Relaxed point defects in MgS (Fm-3m)

Each is one defect in a periodic cell, named by the atoms that it adds and removes. Nearby atoms may have rearranged, and its site needn't be the most stable one. Unless it was free, the lattice is the bulk crystal's, which may come from another functional.

Sb in place of one S atom (Mg27S26Sb, charge +3), loosely relaxed in r2SCAN:
54
Lattice="-7.8046 0 7.8046 0 7.8046 7.8046 -7.8046 7.8046 0" pbc="T T T"
Mg -0.056 0.029 0.045
S -2.646 2.59 2.585
Mg -0.227 2.605 2.582
S -5.185 5.112 2.593
Mg -7.797 5.196 2.616
Mg -2.55 5.155 2.626
Mg -10.398 7.792 2.624
S -7.764 7.852 2.635
Mg -5.115 7.46 2.769
S -5.209 2.603 5.068
Mg -2.635 2.595 5.132
Mg -10.419 5.212 5.234
S -7.822 5.209 5.185
S -2.596 5.155 5.248
Mg -5.195 5.271 5.155
S -10.452 7.832 5.241
Mg -7.821 7.809 5.231
S -5.186 7.869 5.177
S -7.799 10.413 5.206
Mg -7.811 13.013 5.229
Mg -2.561 7.76 5.274
Mg -5.191 10.413 5.391
Mg -5.621 2.989 7.285
S -5.257 5.345 7.726
S -7.934 2.645 7.779
S -10.468 5.239 7.825
Mg -7.887 5.285 7.799
Mg -2.62 5.265 7.824
Mg -5.212 7.845 7.772
S -2.608 7.799 7.844
S -7.833 7.86 7.814
Mg -7.729 10.42 7.844
S -5.189 10.386 7.841
Mg -2.637 10.41 7.806
Mg -5.21 12.901 7.824
S -7.782 13.014 7.848
Mg -10.37 7.772 7.855
S -10.57 10.43 8.002
S -12.986 8.089 8.101
Sb -12.539 10.158 9.618
S -7.721 5.121 10.404
Mg -5.232 5.444 10.364
Mg -7.752 7.749 10.425
S -5.193 7.853 10.37
S -7.692 10.394 10.414
Mg -5.169 10.387 10.366
S -10.511 12.883 10.426
S -10.282 7.687 10.493
Mg -10.012 10.249 10.657
Mg -5.196 7.826 12.895
S -10.435 10.388 13.045
Mg -7.86 10.398 12.991
S -13.017 13.001 13.011
S -7.736 7.802 13.074

Sb in place of one S atom (Mg27S26Sb, charge +2, atomic moments summing to 0.5 μB), loosely relaxed in r2SCAN:
54
Lattice="-7.8046 0 7.8046 0 7.8046 7.8046 -7.8046 7.8046 0" pbc="T T T"
Mg -0.169 2.609 2.5
Mg -5.171 2.604 2.568
S -2.623 2.601 2.556
S -5.197 5.129 2.593
Mg -7.798 5.222 2.603
Mg -2.58 5.196 2.615
Mg -5.192 7.527 2.612
Mg -10.387 7.809 2.615
S -7.764 7.843 2.59
S -5.2 2.605 5.104
Mg -2.612 2.604 5.065
Mg -7.798 2.603 5.197
Mg -10.39 5.24 5.242
S -7.797 5.228 5.192
Mg -5.202 5.23 5.193
Mg -7.804 7.813 5.205
S -5.188 7.84 5.17
Mg -2.583 7.767 5.248
S -10.412 7.883 5.247
S -7.758 10.408 5.156
Mg -7.802 13.003 5.208
S -2.604 5.129 5.254
Mg -5.1 10.404 5.37
Mg -5.466 2.633 7.444
S -7.882 2.607 7.749
Mg -10.4 2.603 7.802
S -10.42 5.218 7.816
Mg -7.847 5.246 7.785
S -5.262 5.261 7.784
S -13.063 7.772 7.803
Mg -5.214 7.816 7.781
S -2.614 7.793 7.822
Mg -0.04 7.772 7.788
S -7.853 7.884 7.81
Mg -7.66 10.409 7.816
S -5.153 10.409 7.825
S -7.851 12.933 7.816
Mg -2.654 5.236 7.857
Mg -10.456 7.777 7.854
S -10.789 10.409 8.196
Sb -12.691 10.413 10.095
S -7.767 5.174 10.394
Mg -5.21 5.486 10.396
Mg -7.792 7.786 10.405
S -5.194 7.884 10.398
S -7.708 10.408 10.403
S -10.383 7.754 10.466
S -10.401 13.045 10.463
Mg -10.045 10.384 10.675
S -7.792 7.783 12.998
S -12.994 12.974 12.967
Mg -13.006 15.594 13.002
S -10.351 10.406 13.088
Mg -13.02 13.007 15.587

Sb in place of one S atom (Mg64S63Sb, charge -1), relaxed in r2SCAN:
128
Lattice="-10.4061 0 10.4061 0 10.4061 10.4061 -10.4061 10.4061 0" pbc="T T T"
S -2.627 2.601 2.602
Mg -0.093 2.601 2.603
S -5.203 5.202 2.601
S -7.805 7.779 2.601
Mg -7.805 10.313 2.601
S -10.46 10.352 2.602
S -5.204 2.601 5.202
Mg -10.413 5.209 5.21
S -7.805 5.202 5.203
Mg -5.197 5.21 5.209
S -2.605 5.207 5.207
Mg -13.008 7.804 5.205
S -10.41 7.8 5.207
Mg -7.805 7.806 5.219
S -5.199 7.802 5.207
Mg -2.602 7.805 5.205
Mg -15.603 10.399 5.209
S -13.012 10.402 5.207
Mg -10.393 10.418 5.19
Mg -13.007 13.008 5.219
S -7.805 10.352 5.256
S -10.461 13.008 5.257
Mg -7.806 13.007 5.296
S -7.804 2.601 7.778
Mg -13.007 5.204 7.805
S -10.41 5.207 7.801
Mg -7.805 5.22 7.806
S -5.199 5.207 7.8
Mg -2.602 5.205 7.804
Mg -15.608 7.804 7.804
S -13.007 7.804 7.805
Mg -10.408 7.804 7.805
S -7.805 7.804 7.804
Mg -5.201 7.805 7.804
S -2.602 7.805 7.804
Mg -0.002 7.805 7.805
S -15.605 10.402 7.8
Mg -13.008 10.404 7.804
S -10.41 10.402 7.808
Mg -7.805 10.389 7.802
S -5.199 10.402 7.807
Mg -2.602 10.405 7.804
Mg -15.593 13.008 7.805
S -13.008 13.008 7.804
Mg -10.422 13.008 7.804
S -7.805 13.008 7.83
S -10.41 15.613 7.808
Mg -7.803 2.602 10.313
S -10.459 2.601 10.353
Mg -15.602 5.209 10.399
S -13.011 5.207 10.402
Mg -10.392 5.189 10.42
S -7.804 5.257 10.352
S -15.605 7.8 10.401
Mg -13.007 7.804 10.404
S -10.41 7.807 10.402
Mg -7.804 7.803 10.389
S -5.199 7.809 10.401
Mg -2.601 7.805 10.404
Mg -20.799 10.42 10.419
S -18.21 10.352 10.352
Mg -15.622 10.419 10.419
S -13.003 10.402 10.401
Mg -10.412 10.399 10.4
S -7.805 10.406 10.406
Mg -5.196 10.4 10.399
S -2.605 10.402 10.402
S -15.554 13.007 10.351
Mg -13.008 13.008 10.39
S -10.405 13.007 10.407
Mg -7.804 13.007 10.411
S -5.203 13.008 10.406
Mg -15.622 15.596 10.419
S -13.004 15.613 10.401
Mg -10.412 15.616 10.4
S -7.804 15.609 10.406
S -10.41 18.208 10.402
Mg -13.006 5.22 13.007
S -10.46 5.257 13.008
Mg -7.805 5.296 13.008
Mg -15.593 7.806 13.007
S -13.008 7.804 13.008
Mg -10.423 7.803 13.008
S -7.805 7.83 13.007
S -15.555 10.352 13.007
Mg -13.009 10.389 13.007
S -10.406 10.406 13.007
Mg -7.805 10.411 13.007
S -5.203 10.406 13.007
Sb -18.211 13.008 13.007
Mg -15.516 13.008 13.006
S -12.982 13.007 13.007
Mg -10.401 13.007 13.008
S -7.805 13.007 13.007
Mg -5.208 13.008 13.007
Mg -13.009 15.626 13.007
S -10.406 15.608 13.008
Mg -7.805 15.604 13.007
S -15.555 15.663 13.007
Mg -15.593 18.209 13.007
S -13.007 18.211 13.007
Mg -10.422 18.212 13.008
Mg -13.006 20.796 13.007
S -10.411 7.809 15.613
Mg -15.623 10.42 15.595
S -13.004 10.402 15.613
Mg -10.413 10.4 15.616
S -7.805 10.406 15.608
Mg -13.01 13.008 15.626
S -10.406 13.008 15.609
Mg -7.805 13.007 15.604
Mg -20.799 15.597 15.596
Mg -15.623 15.595 15.595
S -13.004 15.613 15.613
Mg -18.211 18.209 15.625
S -15.605 18.214 15.613
S -15.556 13.008 15.662
S -18.211 15.663 15.662
S -10.41 10.402 18.207
Mg -15.592 13.008 18.208
S -13.007 13.008 18.211
Mg -10.423 13.008 18.213
Mg -18.211 15.626 18.209
S -15.605 15.613 18.214
S -18.211 18.211 18.211
Mg -18.211 20.796 18.212
Mg -13.005 13.008 20.795
Mg -18.21 18.212 20.795

Sb in place of one S atom (Mg64S63Sb, charge +1, atomic moments summing to 1.1 μB), relaxed in r2SCAN:
128
Lattice="-10.4061 0 10.4061 0 10.4061 10.4061 -10.4061 10.4061 0" pbc="T T T"
Mg -5.207 5.208 0
Mg -0.22 2.627 2.515
S -2.659 2.604 2.593
S -5.205 5.194 2.602
S -7.802 7.714 2.604
Mg -5.179 7.776 2.607
Mg -7.78 10.13 2.627
S -10.383 10.415 2.594
S -5.204 2.6 5.202
Mg -2.607 2.601 5.207
Mg -10.406 5.208 5.199
S -7.803 5.194 5.202
Mg -5.199 5.197 5.207
S -2.594 5.194 5.199
Mg -13.004 7.807 5.208
S -10.401 7.811 5.194
Mg -7.799 7.776 5.227
S -5.198 7.792 5.207
Mg -2.595 7.799 5.209
Mg -15.606 10.409 5.206
S -13.001 10.413 5.197
Mg -10.399 10.41 5.2
S -7.79 10.38 5.213
Mg -5.184 10.39 5.223
S -10.369 13.008 5.165
Mg -7.718 12.981 5.418
S -7.812 2.604 7.75
Mg -5.2 2.601 7.8
Mg -13.01 5.21 7.802
S -10.409 5.211 7.794
Mg -7.809 5.223 7.786
S -5.207 5.194 7.812
Mg -2.601 5.205 7.804
Mg -15.605 7.807 7.808
S -13.01 7.813 7.802
Mg -10.412 7.81 7.798
S -7.805 7.805 7.804
Mg -5.197 7.799 7.811
S -2.599 7.796 7.807
Mg -0.004 7.802 7.801
S -15.615 10.413 7.811
Mg -13.008 10.404 7.805
S -10.403 10.415 7.798
Mg -7.8 10.386 7.823
S -5.2 10.398 7.815
Mg -2.599 10.399 7.807
S -13.008 13.008 7.805
Mg -10.409 13.008 7.809
Mg -5.171 13.005 7.836
S -10.4 15.602 7.797
Mg -7.803 15.621 7.816
S -7.797 13.005 7.859
Mg -7.891 2.628 10.191
S -10.468 2.608 10.345
S -13.018 5.212 10.404
Mg -10.425 5.219 10.386
S -7.819 5.229 10.396
Mg -5.21 5.199 10.409
S -15.618 7.811 10.412
Mg -13.014 7.81 10.4
S -10.411 7.817 10.401
Mg -7.81 7.833 10.381
S -5.208 7.798 10.415
Mg -2.605 7.802 10.401
S -18.218 10.413 10.429
Mg -15.613 10.41 10.413
S -13.015 10.415 10.41
Mg -10.41 10.412 10.402
S -7.806 10.415 10.407
Mg -5.203 10.401 10.41
S -2.604 10.401 10.411
Mg -0.009 10.403 10.396
S -15.646 13.008 10.444
Mg -13.002 13.008 10.402
S -10.405 13.009 10.407
Mg -7.807 13.008 10.424
S -5.209 13.008 10.411
S -13.014 15.602 10.412
Mg -10.409 15.606 10.403
S -7.806 15.602 10.406
S -10.405 18.206 10.407
Mg -7.808 18.19 10.39
Mg -13.027 5.223 13.003
S -10.415 5.227 12.993
Mg -7.829 5.479 12.982
S -13.008 7.805 13.008
Mg -10.43 7.833 13.002
Mg -5.188 7.826 13.011
S -7.807 7.895 13.005
S -15.6 10.382 13.023
Mg -12.988 10.386 13.012
S -10.404 10.415 13.006
Mg -7.804 10.442 13.008
S -5.204 10.413 13.009
Mg -2.614 10.395 13.006
Sb -18.211 13.008 13.007
S -12.95 13.005 13.016
Mg -10.387 13.008 13.005
S -7.805 13.008 13.007
Mg -5.222 13.007 13.01
S -15.632 15.601 13.015
Mg -12.995 15.621 13.009
S -10.405 15.602 13.006
Mg -7.805 15.573 13.007
S -13.008 18.211 13.008
Mg -10.421 18.19 13.004
Mg -15.39 12.982 13.094
Mg -10.402 5.199 15.602
S -10.397 7.798 15.603
Mg -7.801 7.825 15.625
S -12.997 10.398 15.611
Mg -10.402 10.401 15.609
S -7.803 10.413 15.609
Mg -12.976 13.005 15.641
S -10.4 13.008 15.604
Mg -7.802 13.007 15.591
S -18.203 15.602 15.586
Mg -15.6 15.613 15.619
S -13.005 15.614 15.604
S -15.61 18.215 15.608
S -15.547 13.001 15.67
S -10.402 10.401 18.208
Mg -7.806 10.395 18.199
S -13.008 13.008 18.211
Mg -10.438 13.01 18.179
S -15.614 15.614 18.213
S -18.211 18.211 18.211
Mg -13.04 13.01 20.78

Sb in place of one S atom (Mg64S63Sb, atomic moments summing to 0.5 μB), relaxed in r2SCAN:
128
Lattice="-10.4061 0 10.4061 0 10.4061 10.4061 -10.4061 10.4061 0" pbc="T T T"
Mg -0.179 2.601 2.514
S -2.656 2.601 2.595
S -5.207 5.204 2.603
S -7.804 7.775 2.602
Mg -7.805 10.276 2.602
S -10.446 10.378 2.59
S -5.202 2.601 5.205
Mg -10.407 5.213 5.204
S -7.803 5.203 5.2
Mg -5.196 5.201 5.21
S -2.596 5.195 5.203
Mg -13.003 7.81 5.208
S -10.405 7.809 5.202
Mg -7.8 7.803 5.219
S -5.196 7.794 5.21
Mg -2.597 7.8 5.208
Mg -15.603 10.408 5.21
S -13.003 10.415 5.203
Mg -10.39 10.413 5.188
S -7.793 10.377 5.243
Mg -5.2 10.398 5.207
Mg -13.003 13.008 5.206
S -10.376 13.008 5.172
Mg -7.717 13.007 5.377
S -7.811 2.602 7.753
Mg -13.008 5.213 7.805
S -10.411 5.21 7.798
Mg -7.807 5.222 7.797
S -5.203 5.195 7.81
Mg -2.602 5.205 7.805
Mg -15.604 7.81 7.81
S -13.007 7.812 7.805
Mg -10.411 7.81 7.8
S -7.804 7.805 7.805
Mg -5.198 7.8 7.809
S -2.601 7.797 7.805
Mg -0.005 7.8 7.8
S -15.609 10.415 7.81
Mg -13.008 10.404 7.805
S -10.407 10.415 7.8
Mg -7.802 10.387 7.812
S -5.199 10.399 7.812
Mg -2.602 10.397 7.805
Mg -15.607 13.008 7.81
S -13.007 13.008 7.805
Mg -10.408 13.008 7.8
Mg -5.177 13.008 7.834
S -10.407 15.601 7.8
S -7.798 13.007 7.857
Mg -7.893 2.602 10.232
S -10.472 2.601 10.342
Mg -15.608 5.213 10.405
S -13.014 5.21 10.402
Mg -10.409 5.212 10.403
S -7.816 5.233 10.367
S -15.611 7.809 10.408
Mg -13.013 7.81 10.402
S -10.414 7.815 10.4
Mg -7.81 7.806 10.391
S -5.205 7.8 10.408
Mg -2.607 7.799 10.401
S -18.222 10.377 10.366
Mg -15.625 10.413 10.422
S -13.012 10.415 10.406
Mg -10.413 10.408 10.4
S -7.806 10.406 10.41
Mg -5.202 10.396 10.406
S -2.609 10.399 10.402
Mg -0.003 10.397 10.403
S -15.64 13.008 10.438
Mg -13.012 13.008 10.404
S -10.408 13.007 10.405
Mg -7.812 13.008 10.425
S -5.215 13.008 10.418
Mg -2.631 13.008 10.38
Mg -15.625 15.602 10.422
S -13.012 15.601 10.406
Mg -10.413 15.607 10.4
S -7.806 15.61 10.41
S -10.414 18.2 10.4
Mg -13.016 5.222 13.005
S -10.445 5.231 12.996
Mg -7.804 5.334 13.008
Mg -15.594 7.803 13.012
S -13.007 7.805 13.008
Mg -10.421 7.806 13.003
S -7.804 7.834 13.008
S -15.57 10.379 13.019
Mg -13 10.387 13.01
S -10.402 10.406 13.007
Mg -7.805 10.412 13.008
S -5.208 10.406 13.009
Sb -18.211 13.008 13.008
S -12.953 13.007 13.014
Mg -10.386 13.008 13.001
S -7.804 13.008 13.008
Mg -5.223 13.008 13.015
S -15.57 15.638 13.019
Mg -12.999 15.628 13.01
S -10.402 15.61 13.007
Mg -7.805 15.604 13.008
Mg -15.594 18.213 13.012
S -13.007 18.211 13.008
Mg -10.421 18.209 13.003
Mg -13.017 20.794 13.005
Mg -15.43 13.008 13.096
S -10.405 7.8 15.608
S -13 10.399 15.614
Mg -10.407 10.396 15.61
S -7.803 10.406 15.606
Mg -12.979 13.008 15.636
S -10.395 13.007 15.598
Mg -7.798 13.008 15.591
Mg -20.796 15.602 15.593
S -18.199 15.638 15.649
Mg -15.606 15.618 15.613
S -13.001 15.617 15.614
Mg -18.206 18.212 15.625
S -15.602 18.221 15.616
S -15.544 13.008 15.674
S -10.411 10.399 18.204
S -13.007 13.008 18.211
Mg -10.432 13.008 18.182
Mg -18.209 15.628 18.219
S -15.605 15.617 18.218
S -18.21 18.211 18.211
Mg -18.213 20.794 18.203
Mg -18.216 18.209 20.797
